Relaxed structures: Cmcm YSi(010) on Fm-3m Co2MnSi(110)

4 cells of YSi(010) on 3 of Co2MnSi(110), with [001] along [1-10]; the film is strained by +2.7% and −2.3% in the plane and +0.2% along its normal. The learned potential PET-MAD placed the film on the substrate, for up to three pairs of terminations. DFT then relaxed up to 6 Å on each side of the interface, with the rest of the substrate held and the rest of the film rigid, and the same atoms of each slab alone.

The interface (36 Co, 18 Mn, 42 Si and 24 Y atoms), relaxed in r2SCAN+rVV10:
120
Lattice="3.9407 0 0 0 16.719 0 0 0 40.32" pbc="T T F"
Si 1.97 0 7.275
Co 0 1.393 7.275
Mn 1.97 2.787 7.275
Co 0 4.18 7.275
Si 1.97 5.573 7.275
Co 0 6.966 7.275
Mn 1.97 8.36 7.275
Co 0 9.753 7.275
Si 1.97 11.146 7.275
Co 0 12.539 7.275
Mn 1.97 13.932 7.275
Co 0 15.326 7.275
Mn 0 0 9.245
Co 1.97 1.393 9.245
Si 0 2.787 9.245
Co 1.97 4.18 9.245
Mn 0 5.573 9.245
Co 1.97 6.966 9.245
Si 0 8.36 9.245
Co 1.97 9.753 9.245
Mn 0 11.146 9.245
Co 1.97 12.539 9.245
Si 0 13.932 9.245
Co 1.97 15.326 9.245
Si 1.97 0 11.215
Co 0 1.393 11.215
Mn 1.97 2.787 11.215
Co 0 4.18 11.215
Si 1.97 5.573 11.215
Co 0 6.966 11.215
Mn 1.97 8.36 11.215
Co 0 9.753 11.215
Si 1.97 11.146 11.215
Co 0 12.539 11.215
Mn 1.97 13.932 11.215
Co 0 15.326 11.215
Mn 0.004 0 13.169
Co 1.974 1.398 13.184
Si 0.003 2.781 13.202
Co 1.974 4.177 13.194
Mn 0.005 5.558 13.19
Co 1.974 6.944 13.165
Si 0.001 8.359 13.182
Co 1.974 9.775 13.165
Mn 0.005 11.161 13.19
Co 1.974 12.542 13.194
Si 0.003 13.938 13.202
Co 1.974 15.322 13.184
Mn 1.968 8.36 15.05
Si 1.968 0.001 15.119
Co 3.938 6.951 15.138
Co 3.938 9.768 15.138
Co 3.939 15.367 15.149
Co 3.939 1.353 15.15
Mn 1.968 2.802 15.151
Co 3.938 4.181 15.192
Si 1.968 5.56 15.206
Si 1.968 11.16 15.207
Co 3.938 12.538 15.192
Mn 1.968 13.918 15.15
Co 1.969 1.383 16.999
Si 3.94 2.668 17.044
Co 1.968 7.087 17.025
Co 1.969 9.63 17.028
Si 3.939 14.053 17.045
Co 1.969 15.336 16.996
Si 3.939 8.358 17.115
Co 1.97 4.103 17.228
Mn 0 5.582 17.23
Mn 0 11.137 17.225
Co 1.97 12.62 17.23
Mn 3.94 0.002 17.549
Y 1.968 2.099 19.521
Y 1.968 14.648 19.521
Y 1.968 6.387 19.576
Y 1.968 10.365 19.579
Si 3.938 4.245 20.221
Si 3.938 12.504 20.226
Si 3.939 0.014 20.346
Si 3.938 8.375 20.539
Si 1.968 4.217 21.846
Si 1.968 12.532 21.85
Si 1.968 0.015 21.876
Si 1.968 8.374 22
Y 3.938 2.142 22.559
Y 3.938 6.249 22.626
Y 3.938 10.5 22.627
Y 3.938 14.607 22.56
Y 1.968 0.016 24.892
Y 1.968 4.195 24.892
Y 1.968 8.375 24.892
Y 1.968 12.555 24.892
Si 3.938 2.105 25.581
Si 3.938 6.285 25.581
Si 3.938 10.465 25.581
Si 3.938 14.644 25.581
Si 1.967 2.105 27.168
Si 1.967 6.285 27.168
Si 1.967 10.465 27.168
Si 1.967 14.645 27.168
Y 3.938 0.015 27.857
Y 3.938 4.195 27.857
Y 3.938 8.375 27.857
Y 3.938 12.555 27.857
Y 1.965 2.105 30.149
Y 1.965 6.285 30.149
Y 1.965 10.465 30.149
Y 1.965 14.644 30.149
Si 3.933 0.017 30.866
Si 3.933 4.197 30.866
Si 3.933 8.377 30.866
Si 3.933 12.557 30.866
Si 1.961 0.019 32.424
Si 1.961 4.199 32.424
Si 1.961 8.379 32.424
Si 1.961 12.559 32.424
Y 3.93 2.111 33.044
Y 3.93 6.29 33.044
Y 3.93 10.47 33.044
Y 3.93 14.65 33.044

The strained slab of Cmcm YSi(010) alone (24 Si and 24 Y atoms), relaxed in r2SCAN+rVV10:
48
Lattice="3.9407 0 0 0 16.719 0 0 0 26.88" pbc="T T F"
Y 1.969 2.119 6.759
Y 1.969 6.299 6.759
Y 1.969 10.479 6.759
Y 1.969 14.658 6.759
Si 3.939 0.029 7.346
Si 3.939 4.209 7.346
Si 3.939 8.389 7.346
Si 3.939 12.569 7.346
Si 1.969 0.029 8.973
Si 1.969 4.209 8.973
Si 1.969 8.389 8.973
Si 1.969 12.568 8.973
Y 3.94 2.119 9.647
Y 3.94 6.298 9.647
Y 3.94 10.478 9.647
Y 3.94 14.658 9.647
Y 1.969 0.028 11.958
Y 1.969 4.208 11.958
Y 1.969 8.388 11.958
Y 1.969 12.568 11.958
Si 3.939 2.118 12.646
Si 3.939 6.298 12.646
Si 3.939 10.477 12.646
Si 3.939 14.657 12.646
Si 1.969 2.118 14.234
Si 1.969 6.298 14.234
Si 1.969 10.478 14.234
Si 1.969 14.657 14.234
Y 3.939 0.028 14.923
Y 3.939 4.208 14.923
Y 3.939 8.388 14.923
Y 3.939 12.568 14.923
Y 1.966 2.118 17.214
Y 1.966 6.298 17.214
Y 1.966 10.477 17.214
Y 1.966 14.657 17.214
Si 3.934 0.03 17.932
Si 3.934 4.21 17.932
Si 3.934 8.39 17.932
Si 3.934 12.569 17.932
Si 1.963 0.032 19.49
Si 1.963 4.212 19.49
Si 1.963 8.392 19.49
Si 1.963 12.571 19.49
Y 3.932 2.123 20.11
Y 3.932 6.303 20.11
Y 3.932 10.483 20.11
Y 3.932 14.663 20.11
